Relaxed crystal structures

SrCaO2 (R-3m), relaxed in r2SCAN:
{"group": "R-3m", "cell": {"a": 3.517, "c": 17.29}, "sites": [["Ca", "3a", 0, 0, 0], ["Sr", "3b", 0, 0, 0.5], ["O", "6c", 0, 0, 0.2548]]}

Sr3CaHfO6 (R-3c), relaxed in r2SCAN:
{"group": "R-3c", "cell": {"a": 9.933, "c": 11.711}, "sites": [["Ca", "6a", 0, 0, 0.25], ["Hf", "6b", 0, 0, 0], ["Sr", "18e", 0.3554, 0, 0.25], ["O", "36f", 0.1797, 0.0247, 0.107]]}

Sr3YScO6 (R-3c), relaxed in r2SCAN:
{"group": "R-3c", "cell": {"a": 9.897, "c": 11.579}, "sites": [["Y", "6a", 0, 0, 0.25], ["Sc", "6b", 0, 0, 0], ["Sr", "18e", 0.3624, 0, 0.25], ["O", "36f", 0.1763, 0.0202, 0.1138]]}

Sr3LuScO6 (R-3c), relaxed in r2SCAN:
{"group": "R-3c", "cell": {"a": 9.883, "c": 11.446}, "sites": [["Lu", "6a", 0, 0, 0.25], ["Sc", "6b", 0, 0, 0], ["Sr", "18e", 0.3621, 0, 0.25], ["O", "36f", 0.1748, 0.0196, 0.1159]]}

Sr3LuInO6 (R-3c), relaxed in r2SCAN:
{"group": "R-3c", "cell": {"a": 9.94, "c": 11.547}, "sites": [["Lu", "6a", 0, 0, 0.25], ["In", "6b", 0, 0, 0], ["Sr", "18e", 0.3627, 0, 0.25], ["O", "36f", 0.1783, 0.0206, 0.1191]]}

Sr3CaZrO6 (R-3c), relaxed in r2SCAN:
{"group": "R-3c", "cell": {"a": 9.955, "c": 11.74}, "sites": [["Ca", "6a", 0, 0, 0.25], ["Zr", "6b", 0, 0, 0], ["Sr", "18e", 0.3554, 0, 0.25], ["O", "36f", 0.1804, 0.0248, 0.1078]]}

Sr3LuHfO5N (Cc), relaxed in r2SCAN:
{"group": "Cc", "cell": {"a": 9.65, "b": 10.102, "c": 6.914, "beta": 92.82}, "sites": [["Sr", "4a", 0, 0.0679, 0], ["Sr", "4a", 0.138, 0.4274, 0.2127], ["Sr", "4a", 0.3173, 0.104, 0.3576], ["Lu", "4a", 0.3207, 0.2436, 0.8587], ["Hf", "4a", 0.0669, 0.2556, 0.6076], ["O", "4a", 0.0421, 0.1778, 0.3223], ["O", "4a", 0.1003, 0.308, 0.9013], ["O", "4a", 0.1895, 0.0849, 0.7059], ["O", "4a", 0.2639, 0.3388, 0.5676], ["O", "4a", 0.3802, 0.3535, 0.1435], ["N", "4a", 0.4481, 0.0878, 0.0153]]}

NaSr2LuHfO6 (Cc), relaxed in r2SCAN:
{"group": "Cc", "cell": {"a": 9.585, "b": 9.894, "c": 6.91, "beta": 92.98}, "sites": [["Na", "4a", 0, 0.0763, 0], ["Sr", "4a", 0.1541, 0.4302, 0.1956], ["Sr", "4a", 0.3269, 0.1077, 0.3284], ["Lu", "4a", 0.3352, 0.2545, 0.8269], ["Hf", "4a", 0.0795, 0.242, 0.5888], ["O", "4a", 0.057, 0.1881, 0.2971], ["O", "4a", 0.1122, 0.3235, 0.8651], ["O", "4a", 0.2167, 0.0908, 0.6706], ["O", "4a", 0.2679, 0.3491, 0.5419], ["O", "4a", 0.3855, 0.3392, 0.1204], ["O", "4a", 0.4582, 0.0872, -0.0136]]}

Sr3LuGaO6 (R-3c), relaxed in HSEsol:
{"group": "R-3c", "cell": {"a": 9.665, "c": 11.064}, "sites": [["Lu", "6a", 0, 0, 0.25], ["Ga", "6b", 0, 0, 0], ["Sr", "18e", 0.3663, 0, 0.25], ["O", "36f", 0.1741, 0.0207, 0.1112]]}

Sr9Lu3ScGa2O18 (P-3c1), relaxed in r2SCAN:
{"group": "P-3c1", "cell": {"a": 9.811, "c": 11.248}, "sites": [["Lu", "2a", 0, 0, 0.25], ["Sc", "2b", 0, 0, 0], ["Lu", "4d", "1/3", "2/3", 0.9155], ["Ga", "4d", "1/3", "2/3", 0.6658], ["Sr", "6f", 0.3658, 0, 0.25], ["Sr", "12g", 0.6958, 0.6633, 0.9154], ["O", "12g", 0.1786, 0.0245, 0.1158], ["O", "12g", 0.5049, 0.6845, 0.7771], ["O", "12g", 0.1607, 0.647, 0.5538]]}

Sr9Lu3ScGa2O18 (P-3), relaxed in r2SCAN:
{"group": "P-3", "cell": {"a": 9.811, "c": 11.246}, "sites": [["Ga", "1a", 0, 0, 0], ["Ga", "1b", 0, 0, 0.5], ["Lu", "2c", 0, 0, 0.2496], ["Sc", "2d", "1/3", "2/3", 0.6673], ["Ga", "2d", "1/3", "2/3", 0.167], ["Lu", "2d", "1/3", "2/3", 0.9207], ["Lu", "2d", "1/3", "2/3", 0.4137], ["Sr", "6g", 0.3625, -0.0032, 0.2488], ["Sr", "6g", 0.6991, 0.667, 0.9182], ["Sr", "6g", 0.3302, 0.3004, 0.4164], ["O", "6g", 0.171, 0.0165, 0.1115], ["O", "6g", 0.9792, 0.827, 0.6117], ["O", "6g", 0.5107, 0.6892, 0.7846], ["O", "6g", 0.1576, 0.6473, 0.5503], ["O", "6g", 0.3122, 0.493, 0.2773], ["O", "6g", 0.3547, 0.8404, 0.0568]]}

Sr3LuScO6 (C2), relaxed in r2SCAN:
{"group": "C2", "cell": {"a": 5.984, "b": 10.298, "c": 5.902, "beta": 109.29}, "sites": [["Lu", "2a", 0, 0.1667, 0], ["Sc", "2a", 0, 0.8291, 0], ["Sr", "2b", 0, -0.0048, 0.5], ["Sr", "2b", 0, 0.346, 0.5], ["Sr", "2b", 0, 0.6502, 0.5], ["O", "4c", 0.1943, 0.9935, 0.2164], ["O", "4c", 0.2755, 0.308, 0.2293], ["O", "4c", 0.2625, 0.6915, 0.2306]]}
